Relaxed crystal structures

Pd8AlGe2 (Immm), relaxed in r2SCAN:
{"group": "Immm", "cell": {"a": 3.989, "b": 7.039, "c": 11.748}, "sites": [["Pd", "4g", 0, 0.3074, 0], ["Pd", "4i", 0, 0, 0.1375], ["Pd", "8l", 0, 0.2237, 0.336], ["Al", "2b", 0, 0.5, 0.5], ["Ge", "4j", 0.5, 0, 0.3155]]}

Pd5Al4Sn2 (P-3m1), relaxed in r2SCAN:
{"group": "P-3m1", "cell": {"a": 4.369, "c": 10.933}, "sites": [["Pd", "1a", 0, 0, 0], ["Pd", "2d", "1/3", "2/3", 0.8372], ["Pd", "2d", "1/3", "2/3", 0.3152], ["Al", "2d", "1/3", "2/3", 0.0769], ["Al", "2c", 0, 0, 0.2358], ["Sn", "2d", "1/3", "2/3", 0.5801]]}

RuPd4Al4Sn2 (P-3m1), relaxed in r2SCAN:
{"group": "P-3m1", "cell": {"a": 4.331, "c": 10.965}, "sites": [["Ru", "1a", 0, 0, 0], ["Pd", "2d", "1/3", "2/3", 0.8417], ["Pd", "2d", "1/3", "2/3", 0.3166], ["Al", "2d", "1/3", "2/3", 0.0746], ["Al", "2c", 0, 0, 0.2311], ["Sn", "2d", "1/3", "2/3", 0.5802]]}

RhPd4Ga2Al4 (P-3m1), relaxed in r2SCAN:
{"group": "P-3m1", "cell": {"a": 4.263, "c": 10.41}, "sites": [["Rh", "1a", 0, 0, 0], ["Pd", "2d", "1/3", "2/3", 0.8292], ["Pd", "2d", "1/3", "2/3", 0.3298], ["Al", "2d", "1/3", "2/3", 0.0786], ["Al", "2c", 0, 0, 0.2525], ["Ga", "2d", "1/3", "2/3", 0.5722]]}

Pd3PtGa2Al3 (R3m), relaxed in r2SCAN:
{"group": "R3m", "cell": {"a": 4.276, "c": 26.084}, "sites": [["Al", "3a", 0, 0, 0], ["Pt", "3a", 0, 0, 0.0994], ["Ga", "3a", 0, 0, 0.1968], ["Pd", "3a", 0, 0, 0.2988], ["Al", "3a", 0, 0, 0.4027], ["Al", "3a", 0, 0, 0.5977], ["Pd", "3a", 0, 0, 0.6998], ["Ga", "3a", 0, 0, 0.8037], ["Pd", "3a", 0, 0, 0.9002]]}

Pd6Ga2Al5 (R-3m), relaxed in r2SCAN:
{"group": "R-3m", "cell": {"a": 4.288, "c": 36.528}, "sites": [["Al", "3a", 0, 0, 0], ["Pd", "6c", 0, 0, 0.0734], ["Ga", "6c", 0, 0, 0.1461], ["Pd", "6c", 0, 0, 0.2152], ["Al", "6c", 0, 0, 0.2864], ["Pd", "6c", 0, 0, 0.359], ["Al", "6c", 0, 0, 0.4313]]}

Y2Pd4AlSn (P4/mmm), relaxed in PBEsol:
{"group": "P4/mmm", "cell": {"a": 4.662, "c": 6.672}, "sites": [["Al", "1a", 0, 0, 0], ["Y", "1c", 0.5, 0.5, 0], ["Y", "1b", 0, 0, 0.5], ["Sn", "1d", 0.5, 0.5, 0.5], ["Pd", "4i", 0, 0.5, 0.2343]]}

Pd4GaAl4 (R-3m), relaxed in r2SCAN:
{"group": "R-3m", "cell": {"a": 4.268, "c": 103.979}, "sites": [["Al", "6c", 0, 0, 0.0242], ["Al", "6c", 0, 0, 0.073], ["Pd", "6c", 0, 0, 0.0987], ["Al", "6c", 0, 0, 0.1244], ["Pd", "6c", 0, 0, 0.1496], ["Ga", "6c", 0, 0, 0.1739], ["Pd", "6c", 0, 0, 0.1995], ["Al", "6c", 0, 0, 0.2254], ["Pd", "6c", 0, 0, 0.2512], ["Ga", "6c", 0, 0, 0.277], ["Pd", "6c", 0, 0, 0.3012], ["Al", "6c", 0, 0, 0.3261], ["Pd", "6c", 0, 0, 0.3503], ["Al", "6c", 0, 0, 0.3753], ["Pd", "6c", 0, 0, 0.3996], ["Al", "6c", 0, 0, 0.4247], ["Pd", "6c", 0, 0, 0.4503], ["Al", "6c", 0, 0, 0.4757]]}

Pd4GaAl4 (R-3m), relaxed in PBEsol:
{"group": "R-3m", "cell": {"a": 4.257, "c": 103.618}, "sites": [["Al", "6c", 0, 0, 0.0243], ["Al", "6c", 0, 0, 0.0729], ["Pd", "6c", 0, 0, 0.0986], ["Al", "6c", 0, 0, 0.1244], ["Pd", "6c", 0, 0, 0.1495], ["Ga", "6c", 0, 0, 0.1739], ["Pd", "6c", 0, 0, 0.1995], ["Al", "6c", 0, 0, 0.2254], ["Pd", "6c", 0, 0, 0.2512], ["Ga", "6c", 0, 0, 0.277], ["Pd", "6c", 0, 0, 0.3012], ["Al", "6c", 0, 0, 0.3262], ["Pd", "6c", 0, 0, 0.3504], ["Al", "6c", 0, 0, 0.3754], ["Pd", "6c", 0, 0, 0.3997], ["Al", "6c", 0, 0, 0.4248], ["Pd", "6c", 0, 0, 0.4503], ["Al", "6c", 0, 0, 0.4759]]}

Pd2Al2Ge (P-3m1), relaxed in r2SCAN:
{"group": "P-3m1", "cell": {"a": 4.274, "c": 10.283}, "sites": [["Al", "2d", "1/3", "2/3", 0.0722], ["Pd", "2d", "1/3", "2/3", 0.8307], ["Al", "2c", 0, 0, 0.2369], ["Pd", "2d", "1/3", "2/3", 0.3232], ["Ge", "2d", "1/3", "2/3", 0.574]]}

Pd4GaAl4 (R-3m), relaxed in r2SCAN:
{"group": "R-3m", "cell": {"a": 4.268, "c": 51.987}, "sites": [["Al", "3a", 0, 0, 0], ["Al", "3b", 0, 0, 0.5], ["Al", "6c", 0, 0, 0.0974], ["Pd", "6c", 0, 0, 0.1484], ["Al", "6c", 0, 0, 0.1997], ["Pd", "6c", 0, 0, 0.25], ["Ga", "6c", 0, 0, 0.2984], ["Pd", "6c", 0, 0, 0.3487], ["Al", "6c", 0, 0, 0.397], ["Pd", "6c", 0, 0, 0.448]]}

Pd4GaAl4 (P-4c2), relaxed in r2SCAN:
{"group": "P-4c2", "cell": {"a": 5.623, "c": 18.93}, "sites": [["Pd", "2a", 0, 0, 0.25], ["Pd", "2c", 0, 0, 0], ["Pd", "4h", 0.5, 0.5, 0.1388], ["Pd", "4i", 0, 0.5, 0.0518], ["Pd", "4i", 0, 0.5, 0.3256], ["Ga", "4e", 0.318, 0.318, 0.25], ["Al", "8j", 0.2022, 0.3462, 0.4427], ["Al", "8j", 0.1331, 0.2121, 0.6383]]}
